Relaxed structures: amorphous Ga63Zn32Sn5 oxide

A learned potential made each cell by melting and quenching, and DFT then relaxed it at 0 K.

A cell of the glass, with its volume free (Ga26O56Sn2Zn13), relaxed in r2SCAN+rVV10:
97
Lattice="10.5173 0 0 0 10.5173 0 0 0 10.5173" pbc="T T T"
O 6.022 2.76 0.245
O 3.269 3.682 0.161
Ga 6.987 6.086 0.201
O 8.277 4.568 0.474
O 4.989 10.359 0.497
Ga 1.589 3.695 0.906
O 7.914 1.397 1.154
Ga 1.433 8.22 1.203
Zn 2.775 0.737 1.331
Ga 9.498 6.222 1.308
O 1.091 1.975 1.395
O 0.546 5.229 1.369
Sn 5.616 8.618 1.36
Zn 4.556 3.393 1.541
Ga 7.642 3.183 1.557
O 6.188 6.609 1.817
O 10.243 7.862 1.933
O 2.045 9.665 2.135
O 2.48 7.097 2.307
O 7.264 9.026 2.484
Ga 7.819 0.294 2.609
O 2.594 4.196 2.62
O 6.208 3.881 2.689
Ga 10.515 1.667 2.81
O 3.802 1.675 2.885
O 9.141 2.97 2.889
O 8.645 5.789 2.888
Ga 1.536 5.68 2.962
O 4.607 9.086 2.992
O 9.594 0.08 3.097
Ga 6.848 5.581 3.354
O 6.384 1.001 3.482
Ga 10.015 8.789 3.521
Ga 2.852 8.506 3.588
Ga 2.692 2.848 3.85
Ga 4.678 0.332 4.072
Ga 9.393 4.408 4.074
O 1.138 1.961 4.233
Ga 6.875 8.516 4.308
Zn 6.597 2.705 4.402
O 0.481 5.315 4.428
O 1.032 8.448 4.454
O 6.344 6.767 4.713
O 8.667 8.471 4.743
O 7.672 4.464 4.854
O 3.534 7.358 4.974
O 3.168 9.958 4.985
O 3.244 3.864 5.312
O 5.771 9.57 5.326
O 4.73 1.496 5.736
O 9.838 3.421 5.911
Zn 3.236 5.744 5.909
Ga 1.554 9.546 5.867
Zn 0.387 1.819 6.032
O 7.321 1.957 6.014
Ga 4.202 8.596 6.279
O 0.091 10.488 6.299
Zn 9.146 9.222 6.444
Zn 0.347 4.987 6.484
Ga 6.469 6.197 6.5
Ga 6.181 0.572 6.695
Ga 3.574 2.612 6.653
Ga 8.122 3.489 6.682
O 6.604 4.495 7.165
O 4.785 6.776 7.151
O 1.942 1.992 7.27
O 1.838 5.733 7.347
O 2.458 8.709 7.273
O 7.75 10.194 7.277
O 7.473 7.355 7.545
O 5.008 9.568 7.723
O 10.262 8.067 7.817
O 9.439 5.174 7.891
O 4.112 3.717 8.007
Ga 1.722 7.377 8.344
Ga 9.009 6.85 8.426
O 5.702 1.39 8.526
Zn 8.467 0.888 8.627
O 8.051 2.834 8.582
Zn 6.761 8.949 8.552
Sn 5.943 3.409 8.801
Zn 4.1 0.047 9.039
Ga 1.377 1.79 9.047
Zn 2.653 4.601 9.01
Ga 4.715 6.655 9.008
O 10.317 0.852 9.09
Zn 0.088 9.57 9.129
Zn 9.455 3.927 9.431
O 3.002 6.534 9.505
O 0.857 3.544 9.568
O 5.778 5.252 9.636
O 2.607 0.731 9.883
O 7.587 10.084 9.896
O 5.818 7.785 10.031
O 1.099 8.224 9.952
O 8.616 6.955 10.278
Ga 6.447 0.904 10.459

A cell of the glass, with its volume free (Ga26O56Sn2Zn13), relaxed in r2SCAN+rVV10:
97
Lattice="10.5933 0 0 0 10.5933 0 0 0 10.5933" pbc="T T T"
Zn 7.192 8.941 0.108
O 2.061 9.988 0.081
Ga 3.842 3.592 0.185
O 0.2 5.097 0.249
Ga 6.453 1.604 0.337
Zn 4.867 6.783 0.333
O 9.076 8.542 0.518
O 0.664 1.551 0.846
O 5.046 4.827 0.878
O 6.255 10.431 0.926
Ga 10.191 6.911 1.067
O 8.846 0.659 1.417
Ga 7.921 4.515 1.415
O 7.108 2.796 1.603
O 2.505 3.661 1.554
O 8.428 6.326 1.736
Sn 1.595 0.094 1.935
Ga 0.688 4.242 1.884
O 9.498 3.583 2.097
Ga 9.291 9.57 2.072
O 5.38 7.246 2.288
O 3.388 10.113 2.55
Ga 8.638 2.036 2.645
Ga 5.031 5.418 2.609
O 0.386 6.046 2.611
O 0.383 9.299 2.607
Zn 6.474 10.471 2.771
O 6.762 4.93 3.17
Zn 4.184 8.46 3.224
O 7.887 9.008 3.156
Ga 2.953 3.287 3.333
Sn 7.503 6.99 3.376
O 1.944 1.494 3.554
O 4.462 2.25 3.692
O 1.206 3.934 3.816
O 3.804 4.942 3.835
O 7.251 1.496 3.882
O 9.77 1.171 4.036
Zn 6.13 3.147 4.035
Ga 3.722 0.56 4.066
O 5.315 10.007 4.192
Ga 10.433 5.512 4.377
Ga 0.447 2.414 4.614
O 3.12 8.052 4.74
O 8.864 6.501 4.78
O 6.259 7.355 4.886
O 9.622 3.821 5.007
Zn 2.836 6.156 5.025
Ga 8.374 0.787 5.196
Ga 6.198 9.11 5.523
O 0.998 6.249 5.599
O 3.121 0.115 5.773
O 6.53 3.846 5.898
Zn 5.637 5.913 6.117
O 7.666 10.031 6.172
O 0.966 2.03 6.332
Ga 8.373 3.732 6.32
Ga 3.235 8.891 6.358
O 3.783 3.092 6.616
O 3.856 6.072 6.683
Zn 8.499 6.96 6.651
Ga 2.712 1.616 6.777
O 8.497 1.835 6.792
O 5.019 8.913 6.891
Ga 0.772 7.041 7.24
Ga 5.51 2.972 7.297
O 6.751 6.792 7.491
O 9.818 7.962 7.539
O 5.713 1.209 7.733
Zn 10.321 1.594 7.681
O 8.609 4.935 7.677
Zn 3.453 4.691 7.835
O 2.118 8.311 7.76
Ga 7.41 0.516 8.013
O 0.707 5.506 8.301
O 2.75 1 8.453
Ga 5.842 8.28 8.451
O 5.576 4.324 8.553
O 7.294 9.441 8.787
Ga 6.969 5.505 8.922
O 10.187 0.171 9.052
Zn 4.428 0.444 9.213
O 10.241 2.775 9.231
Ga 9.824 4.556 9.166
Zn 9.965 8.829 9.269
O 4.433 9.116 9.448
O 2.723 4.23 9.492
O 7.765 1.546 9.604
Ga 2.612 8.559 9.677
Zn 1.478 1.048 9.756
Ga 1.686 5.797 9.883
O 6.425 7.143 9.942
O 8.164 4.777 10.16
O 0.678 7.554 10.201
O 3.111 6.886 10.33
Ga 9.529 1.399 10.37
O 4.696 1.982 10.489

A cell of the glass, with its volume free (Ga26O57Sn2Zn14), relaxed in r2SCAN+rVV10:
99
Lattice="10.6483 0 0 0 10.6483 0 0 0 10.6483" pbc="T T T"
O 7.712 7.615 0.234
O 4.632 7.784 0.186
Zn 4.717 1.596 0.329
O 4.797 3.734 0.446
Ga 6.164 6.778 0.709
O 2.788 1.963 0.83
O 9.402 2.089 0.755
O 7.701 10.529 0.812
Ga 8.538 8.887 1.187
Sn 10.396 3.73 1.284
O 1.563 4.725 1.285
Ga 3.938 9.142 1.268
O 4.96 0.006 1.397
O 2.114 9.216 1.432
O 10.229 9.603 1.516
O 9.453 5.232 2.139
Zn 10.011 0.828 2.246
Zn 5.173 3.966 2.328
O 5.563 5.976 2.287
Sn 6.628 0.274 2.514
Ga 2.434 2.069 2.605
O 6.301 2.346 2.616
O 0.577 2.413 2.662
O 7.552 8.957 2.829
O 4.27 8.578 3.014
Zn 0.871 9.056 3.038
Zn 2.097 4.959 3.069
O 3.435 3.509 3.291
O 8.359 1.093 3.375
Ga 4.616 6.896 3.58
O 2.826 0.752 3.832
Ga 9.677 5.76 3.861
O 10.183 7.778 4.016
Ga 7.369 2.87 4.051
O 2.979 6.282 4.153
O 5.525 10.623 4.18
O 10.583 0.027 4.31
Ga 8.35 8.299 4.347
Ga 3.778 9.806 4.329
O 8.904 3.841 4.537
O 5.973 4.176 4.539
O 0.641 5.03 4.574
O 8.173 6.477 4.723
O 2.019 9.203 4.74
Ga 8.925 0.509 5.056
Zn 4.142 3.343 5.092
O 5.612 7.176 5.123
Ga 1.502 0.583 5.182
Ga 10.437 3.364 5.403
Ga 6.702 5.627 5.395
O 1.414 2.475 5.516
O 7.254 1.795 5.598
O 7.971 9.635 5.588
Ga 1.968 5.932 5.691
Zn 0.468 8.526 5.747
Ga 5.719 0.62 5.868
O 4.27 1.805 6.23
O 4.412 9.654 6.294
O 3.026 4.538 6.401
O 9.632 1.488 6.533
Ga 5.301 8.066 6.739
O 1.161 7.064 6.804
O 1.558 0.256 7.031
O 0.098 4.038 7.143
Ga 1.839 3.272 7.208
O 6.443 5.522 7.167
O 10.017 9.136 7.345
Ga 7.906 1.857 7.444
Zn 4.494 5.165 7.625
Zn 8.05 9.521 7.642
O 6.33 0.739 7.651
O 4.141 7.063 7.726
Zn 3.068 9.967 7.849
Ga 10.543 0.199 7.937
O 6.74 8.204 7.911
Ga 4.739 1.778 8.065
O 9.059 6.197 8.153
Zn 10.572 7.442 8.273
O 5.066 3.525 8.367
O 8.044 3.354 8.514
Ga 9.533 4.443 8.482
Ga 7.304 6.524 8.501
O 8.714 0.51 8.686
O 2.294 2.907 8.876
O 3.89 0.626 9.176
O 2.438 8.855 9.302
Ga 3.445 7.343 9.415
O 2.65 5.74 9.627
O 0.547 0.171 9.699
Zn 2.085 1.251 9.827
Ga 6.212 3.771 9.788
O 6.474 5.602 9.908
O 10.41 4.477 10.07
O 6.524 2.007 10.21
O 0.069 7.678 10.186
Ga 8.175 1.249 10.332
Zn 2.971 3.997 10.466
Zn 0.93 6.025 10.516
Ga 0.97 9.23 10.603

A cell of the glass, with its volume free (Ga26O56Sn2Zn13), relaxed in r2SCAN+rVV10:
97
Lattice="10.5225 0 0 0 10.5225 0 0 0 10.5225" pbc="T T T"
O 3.949 4.087 0.142
Zn 5.301 0.353 0.245
Ga 2.331 8.67 0.2
O 9.088 2.502 0.295
Zn 7.941 6.334 0.308
O 3.66 1.362 0.827
Ga 0.45 6.06 0.827
Ga 0.317 3.039 0.872
O 7.013 1.196 1.25
O 6.933 4.444 1.336
O 9.484 7.167 1.313
Ga 5.274 7.61 1.376
Ga 7.785 2.845 1.59
Ga 3.154 5.016 1.554
O 5.516 9.436 1.658
O 10.212 4.55 1.861
O 2.126 9.555 1.858
O 1.893 6.313 2.043
O 0.849 1.816 2.147
O 6.934 7.084 2.085
Ga 2.483 0.895 2.204
O 4.658 6.041 2.314
Ga 6.945 10.279 2.489
O 8.682 9.665 2.644
Ga 6.459 5.301 3.045
O 3.023 4.046 3.096
Sn 8.624 7.66 3.124
O 8.645 2.74 3.239
Zn 0.985 9.071 3.296
Zn 10.002 1.218 3.537
Ga 9.501 4.38 3.516
O 3.698 1.173 3.616
O 5.962 3.47 3.584
O 8.227 5.67 3.727
Ga 4.199 2.893 3.914
Zn 1.238 6.086 3.896
O 10.459 7.67 4.015
O 1.007 0.26 4.213
O 6.476 0.363 4.189
Zn 3.953 5.592 4.207
Zn 7.157 2.247 4.656
O 0.291 4.536 4.771
O 7.543 8.375 4.771
Zn 4.67 10.467 4.875
O 5.831 5.836 4.957
O 4.553 8.457 5.015
O 8.821 1.149 5.222
O 2.601 6.326 5.294
O 4.078 3.887 5.545
Ga 6.094 7.579 5.575
Ga 7.739 10.152 5.556
Ga 1.673 0.183 5.915
Ga 3.046 7.95 6.016
O 1.473 8.85 6.036
Zn 10.197 8.247 6.171
O 3.438 0.357 6.295
O 6.219 2.565 6.36
Ga 5.909 4.422 6.377
Ga 10.464 5.023 6.517
O 9.586 6.564 6.658
Zn 9.549 1.624 6.919
O 8.891 9.465 6.935
O 6.425 10.36 6.946
Ga 3.111 4.505 6.971
O 7.53 4.777 7.182
O 0.725 0.874 7.333
O 1.518 5.226 7.507
O 6.401 7.628 7.452
O 10.055 3.531 7.646
O 4.648 5.36 7.628
O 3.637 8.215 7.757
Ga 6.267 1.523 7.92
Zn 8.292 6.403 8.044
Zn 3.713 10.209 8.057
O 2.825 3.121 8.197
Ga 7.476 9.179 8.178
O 8.204 1.756 8.327
Ga 8.215 3.709 8.611
Ga 1.116 3.787 8.748
Sn 4.869 7.037 8.7
O 4.696 1.144 8.945
Ga 0.843 0.495 9.135
O 6.462 3.182 9.294
O 8.223 7.879 9.335
O 2.321 10.012 9.444
O 8.841 5.151 9.589
O 6.931 10.302 9.594
Ga 3.388 2.349 9.804
O 1.247 2.151 9.888
O 9.877 10.371 9.988
Ga 8.343 0.898 10.087
O 5.966 6.242 10.154
O 0.981 7.536 10.221
Zn 9.802 8.468 10.249
Ga 5.738 4.395 10.397
O 1.215 4.558 10.46
O 4.009 7.822 10.483

A cell of the glass, with its volume free (Ga26O56Sn2Zn13), relaxed in r2SCAN+rVV10:
97
Lattice="10.6407 0 0 0 10.6407 0 0 0 10.6407" pbc="T T T"
O 8.211 2.835 0.002
Zn 10.153 2.657 0.069
Ga 9.393 7.481 0.094
O 4.965 10.339 0.573
O 3.705 6.325 0.669
O 0.101 8.522 0.871
Ga 0.136 10.375 0.903
O 5.453 2.352 0.992
O 0.888 5.908 1.032
O 1.903 0.312 1.214
Zn 4.539 4.62 1.202
O 5.911 7.799 1.291
Ga 7.131 3.179 1.408
O 8.708 6.407 1.431
O 6.432 4.858 1.589
O 2.88 8.687 1.598
O 10.481 3.183 1.976
Zn 10.052 5.052 2.046
Ga 1.233 7.477 2.015
Ga 4.103 7.327 2.212
Ga 6.955 6.531 2.269
O 9.818 0.122 2.435
Ga 4.285 2.339 2.532
O 3.249 3.806 2.453
O 7.911 2.168 2.729
Ga 2.61 10.165 2.885
Ga 9.688 1.922 2.995
O 4.043 0.647 3.071
O 2.507 6.684 3.161
O 5.237 6.443 3.386
O 0.431 8.239 3.638
O 5.635 2.799 3.688
Zn 6.767 1.125 3.752
Zn 2.385 4.817 3.805
O 7.64 7.479 3.791
O 10.178 5.677 3.941
O 1.396 0.255 4.094
Ga 10.393 10.078 4.09
O 3.428 9.137 4.335
O 6.145 10.105 4.345
Ga 9.425 7.317 4.373
O 9.714 1.293 4.797
O 1.281 3.594 4.867
Zn 2.229 7.7 4.943
Ga 4.417 10.622 4.899
Ga 6.758 8.548 5.104
O 9.247 9.118 5.131
Zn 1.671 1.787 5.202
Ga 4.863 6.086 5.17
Ga 10.432 4.542 5.381
O 3.841 1.755 5.528
Ga 5.323 2.972 5.47
O 3.071 5.839 5.544
O 8.777 3.799 5.65
O 6.691 1.692 5.91
O 5.842 4.685 5.91
O 5.373 7.645 6.002
Ga 8.587 2.039 6.055
O 8.753 6.834 6.208
Zn 7.617 5.233 6.578
O 2.102 8.403 6.871
Ga 8.956 8.526 6.912
O 7.262 9.286 6.859
O 4.709 10.516 6.926
O 1.714 0.922 7.027
O 0.429 5.226 6.989
Zn 2.323 4.86 7.062
Zn 4.151 8.615 7.184
Ga 6.589 0.341 7.327
Ga 3.455 1.439 7.473
O 3.459 3.35 7.469
Ga 1.22 9.939 7.619
O 8.353 1.341 7.76
O 10.087 9.52 7.894
O 8.31 4.658 8.272
Ga 10.038 5.095 8.543
Zn 1.212 7.488 8.57
O 5.763 2.532 8.72
Zn 7.666 2.984 8.844
Ga 4.549 3.935 8.839
O 5.352 5.562 8.754
O 2.45 6.045 8.892
O 10.111 6.864 9.14
Zn 8.88 10.601 9.149
O 6.606 0.068 9.245
O 4.55 8.431 9.249
O 3.63 0.921 9.303
O 1.733 9.283 9.316
Ga 4.146 6.617 9.556
O 0.425 4.028 9.672
Ga 5.334 1.299 10.096
O 8.184 8.788 10.118
O 10.218 0.783 10.201
O 3.427 3.866 10.331
Ga 1.898 4.929 10.437
Sn 6.231 8.999 10.373
Sn 3.098 9.991 10.517

A cell of the glass, with its volume free (Ga26O56Sn2Zn13), relaxed in r2SCAN+rVV10:
97
Lattice="10.6651 0 0 0 10.6651 0 0 0 10.6651" pbc="T T T"
O 1.386 9.127 0.062
Zn 8.354 7.898 0.273
O 6.671 2.674 0.449
O 5.131 5.153 0.448
Zn 3.502 9.486 0.474
O 2.372 4.575 0.552
Ga 5.671 6.94 0.718
O 10.098 6.915 0.664
Ga 6.983 10.474 0.906
O 1.07 1.299 1.004
O 4.157 7.793 1.238
Ga 1.062 10.053 1.596
O 9.297 2.877 1.658
Ga 3.718 4.642 1.739
O 7.808 9.076 1.688
Ga 5.951 2.529 2.115
O 4.141 2.84 2.138
O 6.77 6.548 2.174
O 2.834 10.309 2.235
O 6.404 0.787 2.413
Ga 10.554 1.81 2.374
Ga 0.171 6.872 2.357
O 10.282 0.023 2.712
O 0.913 8.527 2.816
Zn 3.011 1.474 2.937
O 1.344 5.593 2.983
Zn 4.179 7.742 3.067
O 4.302 5.533 3.271
O 1.293 2.523 3.383
Zn 7.392 8.143 3.383
O 6.532 3.637 3.544
Ga 6.185 5.497 3.582
O 9.461 7.294 3.606
Zn 5.49 10.547 3.832
Ga 10.101 9.19 3.889
O 5.59 8.678 4.137
Zn 2.41 9.558 4.151
Sn 0.859 4.215 4.257
O 3.735 0.424 4.544
O 3.089 7.76 4.62
O 8.447 9.379 4.732
O 8.854 1.881 4.765
O 7.244 6.391 4.823
O 9.679 4.544 4.868
Ga 7.145 2.68 4.969
Zn 3.263 5.886 5.032
Ga 9.162 6.381 5.267
O 0.677 9.719 5.295
O 6.416 0.993 5.388
Ga 8.173 0.273 5.574
O 1.971 4.601 5.881
O 5.007 5.686 5.946
Zn 4.48 8.5 5.853
O 0.185 6.919 5.991
O 0.579 2.309 6.051
Ga 9.533 3.061 6.191
Zn 4.514 1.018 6.261
Ga 0.537 0.474 6.547
O 4.08 2.94 6.5
O 7.658 3.42 6.58
Ga 6.535 6.63 6.631
Ga 0.924 8.369 6.837
Ga 2.246 2.773 6.921
O 2.376 0.852 6.993
O 2.785 8.647 7.001
O 9.217 0.482 7.093
O 8.352 6.393 7.061
O 5.841 8.218 7.218
Ga 4.767 4.434 7.323
Zn 0.594 5.528 7.38
O 9.978 4.168 7.656
Ga 8.195 4.734 7.903
O 4.87 10.661 7.904
O 0.617 9.878 8.009
O 6.263 5.123 8.236
Ga 2.963 10.132 8.214
O 3.378 5.334 8.251
O 1.064 7.07 8.512
Zn 3.072 7.166 8.487
O 1.86 3.065 8.76
Ga 5.6 9.016 8.944
Ga 9.521 10.486 8.882
O 4.7 3.151 9.252
O 3.795 8.66 9.333
O 10.252 1.547 9.374
Zn 4.789 1.238 9.515
O 9.347 8.758 9.463
Ga 3.09 4.15 9.64
O 8.095 4.087 9.653
O 2.887 0.567 9.764
Ga 1.381 1.624 9.896
Ga 6.177 4.131 9.964
O 6.584 7.715 9.989
Ga 0.274 7.912 9.969
O 8.112 0.507 10.194
Sn 8.711 2.397 10.528
O 5.494 10.323 10.48
